Relaxed structures from a DFT study of HBr adsorbed on fluorinated rutile SnO2(110), with 4.7 terminal F and 4.7 bridging F per nm²

They can include metastable forms and reference structures, such as a clean host or a free molecule. Learned potentials proposed many of the starting structures, and made any amorphous part.

A slab (BrF24HO84Sn48), relaxed in r2SCAN+rVV10 with the first 78 atoms held:
158
Lattice="11.7086 0 0 4.0184 10.9974 0 0 0 31" pbc="T T F"
F 2.622 1.834 5.001
F 5.241 3.667 5.001
F 7.865 5.499 5.001
F 10.487 7.33 5.001
F 13.108 9.16 5.001
F 4.019 10.996 5
F 7.162 0.92 5.77
F 9.783 2.751 5.77
F 12.404 4.586 5.769
F 3.317 6.419 5.77
F 5.939 8.251 5.77
F 8.559 10.085 5.769
Sn 11.705 0.003 6.897
Sn 2.618 1.837 6.897
Sn 5.239 3.67 6.898
Sn 7.86 5.502 6.898
Sn 10.481 7.336 6.897
Sn 13.102 9.168 6.897
O 9.626 0.186 7.003
O 4.697 1.655 7.011
O 12.247 2.019 7.004
O 7.318 3.487 7.01
O 3.159 3.853 7.006
O 9.939 5.321 7.011
O 5.781 5.686 7.006
O 12.559 7.154 7.012
O 8.402 7.519 7.005
O 3.473 8.987 7.01
O 11.023 9.352 7.005
O 6.094 10.82 7.011
Sn 5.851 0.004 7.1
Sn 8.472 1.837 7.101
Sn 11.093 3.67 7.098
Sn 13.714 5.503 7.1
Sn 4.627 7.336 7.1
Sn 7.248 9.169 7.099
O 7.161 0.921 8.353
O 9.782 2.755 8.352
O 12.402 4.587 8.352
O 3.316 6.42 8.352
O 5.937 8.254 8.352
O 8.558 10.087 8.352
O 11.704 0.006 8.982
O 2.617 1.838 8.983
O 5.239 3.671 8.984
O 7.86 5.503 8.984
O 10.481 7.336 8.983
O 13.102 9.17 8.983
Sn 1.308 0.92 10.277
Sn 3.929 2.753 10.277
Sn 6.55 4.586 10.278
Sn 9.171 6.419 10.278
Sn 11.792 8.252 10.277
Sn 14.413 10.085 10.277
O 9.217 0.771 10.363
Sn 7.162 0.921 10.416
O 5.106 1.071 10.364
O 11.839 2.604 10.364
Sn 9.783 2.753 10.415
O 7.727 2.903 10.363
O 2.751 4.437 10.364
Sn 12.404 4.586 10.414
O 10.348 4.736 10.364
O 5.373 6.27 10.362
Sn 3.317 6.42 10.415
O 12.969 6.569 10.362
O 7.994 8.103 10.363
Sn 5.938 8.252 10.415
O 3.882 8.402 10.363
O 10.614 9.936 10.362
Sn 8.559 10.085 10.415
O 6.503 10.235 10.362
O 11.706 0.004 11.594
O 2.618 1.837 11.595
O 5.239 3.671 11.595
O 7.86 5.504 11.595
O 10.482 7.336 11.595
O 13.102 9.169 11.594
O 7.159 0.922 12.454
O 9.782 2.756 12.452
O 12.404 4.589 12.453
O 3.316 6.42 12.454
O 5.938 8.253 12.454
O 8.557 10.087 12.454
Sn 11.703 0.004 13.635
Sn 2.618 1.838 13.63
Sn 5.238 3.671 13.632
Sn 7.86 5.504 13.632
Sn 10.481 7.337 13.631
Sn 13.104 9.171 13.636
O 9.648 0.156 13.677
O 4.674 1.688 13.687
O 12.27 1.986 13.685
O 7.295 3.522 13.686
O 3.183 3.821 13.683
O 9.916 5.354 13.686
O 5.804 5.653 13.685
O 12.537 7.188 13.691
O 8.425 7.486 13.683
O 3.45 9.019 13.682
O 11.047 9.319 13.686
O 6.07 10.853 13.691
Sn 5.851 0.004 13.771
Sn 8.471 1.838 13.767
Sn 11.094 3.671 13.767
Sn 13.715 5.504 13.772
Sn 4.627 7.337 13.771
Sn 7.248 9.169 13.772
O 7.165 0.92 15.065
O 9.784 2.751 15.062
O 12.403 4.583 15.065
O 3.318 6.42 15.066
O 5.937 8.251 15.066
O 8.562 10.083 15.065
O 11.691 0.005 15.699
O 2.616 1.847 15.692
O 5.238 3.672 15.695
O 7.859 5.506 15.695
O 10.476 7.336 15.693
O 13.107 9.182 15.7
Sn 1.309 0.922 16.934
Sn 3.928 2.756 16.95
Sn 6.548 4.591 16.946
Sn 11.791 8.252 16.938
O 5.08 1.106 17.036
O 11.855 2.573 17.05
O 7.707 2.941 17.035
O 2.774 4.405 17.047
O 10.321 4.768 17.047
O 5.394 6.24 17.046
Sn 9.168 6.421 16.95
O 12.944 6.598 17.032
O 8.016 8.071 17.046
O 3.858 8.437 17.049
O 10.638 9.908 17.049
Sn 14.412 10.088 16.981
O 6.484 10.268 17.029
O 9.239 0.744 17.068
Sn 7.157 0.925 17.149
Sn 9.781 2.758 17.142
Sn 12.404 4.587 17.151
Sn 3.314 6.423 17.153
Sn 5.937 8.256 17.152
Sn 8.558 10.086 17.151
F 0.03 0.011 18.273
F 2.616 1.837 18.272
F 5.243 3.67 18.278
F 7.859 5.501 18.279
F 10.482 7.335 18.274
F 13.09 9.139 18.276
F 7.148 0.976 19.048
F 12.39 4.586 19.049
F 5.94 8.259 19.05
F 8.558 10.097 19.049
F 9.756 2.763 19.056
F 3.307 6.422 19.05
H 9.566 1.219 20.316
Br 13.88 10.934 20.874

A slab (BrF24HO84Sn48), relaxed in r2SCAN+rVV10 with the first 78 atoms held:
158
Lattice="11.7086 0 0 4.0184 10.9974 0 0 0 31" pbc="T T F"
F 2.622 1.834 5.001
F 5.241 3.667 5.001
F 7.865 5.499 5.001
F 10.487 7.33 5.001
F 13.108 9.16 5.001
F 4.019 10.996 5
F 7.162 0.92 5.77
F 9.783 2.751 5.77
F 12.404 4.586 5.769
F 3.317 6.419 5.77
F 5.939 8.251 5.77
F 8.559 10.085 5.769
Sn 11.705 0.003 6.897
Sn 2.618 1.837 6.897
Sn 5.239 3.67 6.898
Sn 7.86 5.502 6.898
Sn 10.481 7.336 6.897
Sn 13.102 9.168 6.897
O 9.626 0.186 7.003
O 4.697 1.655 7.011
O 12.247 2.019 7.004
O 7.318 3.487 7.01
O 3.159 3.853 7.006
O 9.939 5.321 7.011
O 5.781 5.686 7.006
O 12.559 7.154 7.012
O 8.402 7.519 7.005
O 3.473 8.987 7.01
O 11.023 9.352 7.005
O 6.094 10.82 7.011
Sn 5.851 0.004 7.1
Sn 8.472 1.837 7.101
Sn 11.093 3.67 7.098
Sn 13.714 5.503 7.1
Sn 4.627 7.336 7.1
Sn 7.248 9.169 7.099
O 7.161 0.921 8.353
O 9.782 2.755 8.352
O 12.402 4.587 8.352
O 3.316 6.42 8.352
O 5.937 8.254 8.352
O 8.558 10.087 8.352
O 11.704 0.006 8.982
O 2.617 1.838 8.983
O 5.239 3.671 8.984
O 7.86 5.503 8.984
O 10.481 7.336 8.983
O 13.102 9.17 8.983
Sn 1.308 0.92 10.277
Sn 3.929 2.753 10.277
Sn 6.55 4.586 10.278
Sn 9.171 6.419 10.278
Sn 11.792 8.252 10.277
Sn 14.413 10.085 10.277
O 9.217 0.771 10.363
Sn 7.162 0.921 10.416
O 5.106 1.071 10.364
O 11.839 2.604 10.364
Sn 9.783 2.753 10.415
O 7.727 2.903 10.363
O 2.751 4.437 10.364
Sn 12.404 4.586 10.414
O 10.348 4.736 10.364
O 5.373 6.27 10.362
Sn 3.317 6.42 10.415
O 12.969 6.569 10.362
O 7.994 8.103 10.363
Sn 5.938 8.252 10.415
O 3.882 8.402 10.363
O 10.614 9.936 10.362
Sn 8.559 10.085 10.415
O 6.503 10.235 10.362
O 11.706 0.004 11.594
O 2.618 1.837 11.595
O 5.239 3.671 11.595
O 7.86 5.504 11.595
O 10.482 7.336 11.595
O 13.102 9.169 11.594
O 7.16 0.923 12.453
O 9.782 2.757 12.453
O 12.403 4.589 12.453
O 3.316 6.42 12.454
O 5.938 8.253 12.454
O 8.557 10.086 12.454
Sn 11.703 0.004 13.636
Sn 2.617 1.838 13.631
Sn 5.238 3.671 13.632
Sn 7.86 5.504 13.632
Sn 10.481 7.337 13.63
Sn 13.104 9.171 13.635
O 9.648 0.156 13.677
O 4.674 1.688 13.686
O 12.27 1.986 13.687
O 7.294 3.522 13.686
O 3.183 3.82 13.683
O 9.915 5.354 13.686
O 5.804 5.653 13.685
O 12.537 7.189 13.691
O 8.425 7.486 13.683
O 3.45 9.02 13.682
O 11.047 9.319 13.685
O 6.07 10.853 13.691
Sn 5.85 0.004 13.768
Sn 8.472 1.839 13.767
Sn 11.093 3.671 13.77
Sn 13.714 5.504 13.772
Sn 4.627 7.337 13.771
Sn 7.247 9.17 13.773
O 7.163 0.919 15.062
O 9.782 2.751 15.065
O 12.405 4.583 15.065
O 3.318 6.42 15.066
O 5.937 8.252 15.067
O 8.562 10.085 15.066
O 11.691 0.005 15.7
O 2.619 1.842 15.693
O 5.236 3.672 15.695
O 7.859 5.506 15.695
O 10.473 7.341 15.692
O 13.107 9.183 15.699
Sn 1.308 0.922 16.938
Sn 3.927 2.757 16.95
Sn 6.546 4.59 16.945
Sn 9.168 6.421 16.95
Sn 11.79 8.252 16.934
O 5.085 1.107 17.048
O 11.856 2.573 17.049
O 7.698 2.936 17.035
O 2.773 4.405 17.045
O 10.323 4.772 17.038
O 5.393 6.24 17.045
O 12.944 6.598 17.03
O 8.016 8.071 17.047
O 3.857 8.437 17.049
Sn 14.411 10.088 16.981
O 6.484 10.269 17.033
O 9.235 0.741 17.068
Sn 7.158 0.925 17.142
Sn 9.78 2.759 17.149
O 10.639 9.911 17.05
Sn 12.403 4.588 17.151
Sn 3.313 6.422 17.152
Sn 5.936 8.256 17.153
Sn 8.558 10.086 17.151
F 0.029 0.007 18.276
F 2.618 1.837 18.274
F 5.241 3.672 18.279
F 7.858 5.5 18.278
F 10.482 7.338 18.272
F 13.085 9.14 18.273
F 9.733 2.778 19.049
F 12.395 4.591 19.048
F 3.311 6.418 19.049
F 8.566 10.097 19.049
F 7.165 0.954 19.056
F 5.94 8.261 19.05
H 8.681 0.608 20.305
Br 13.784 10.87 20.876
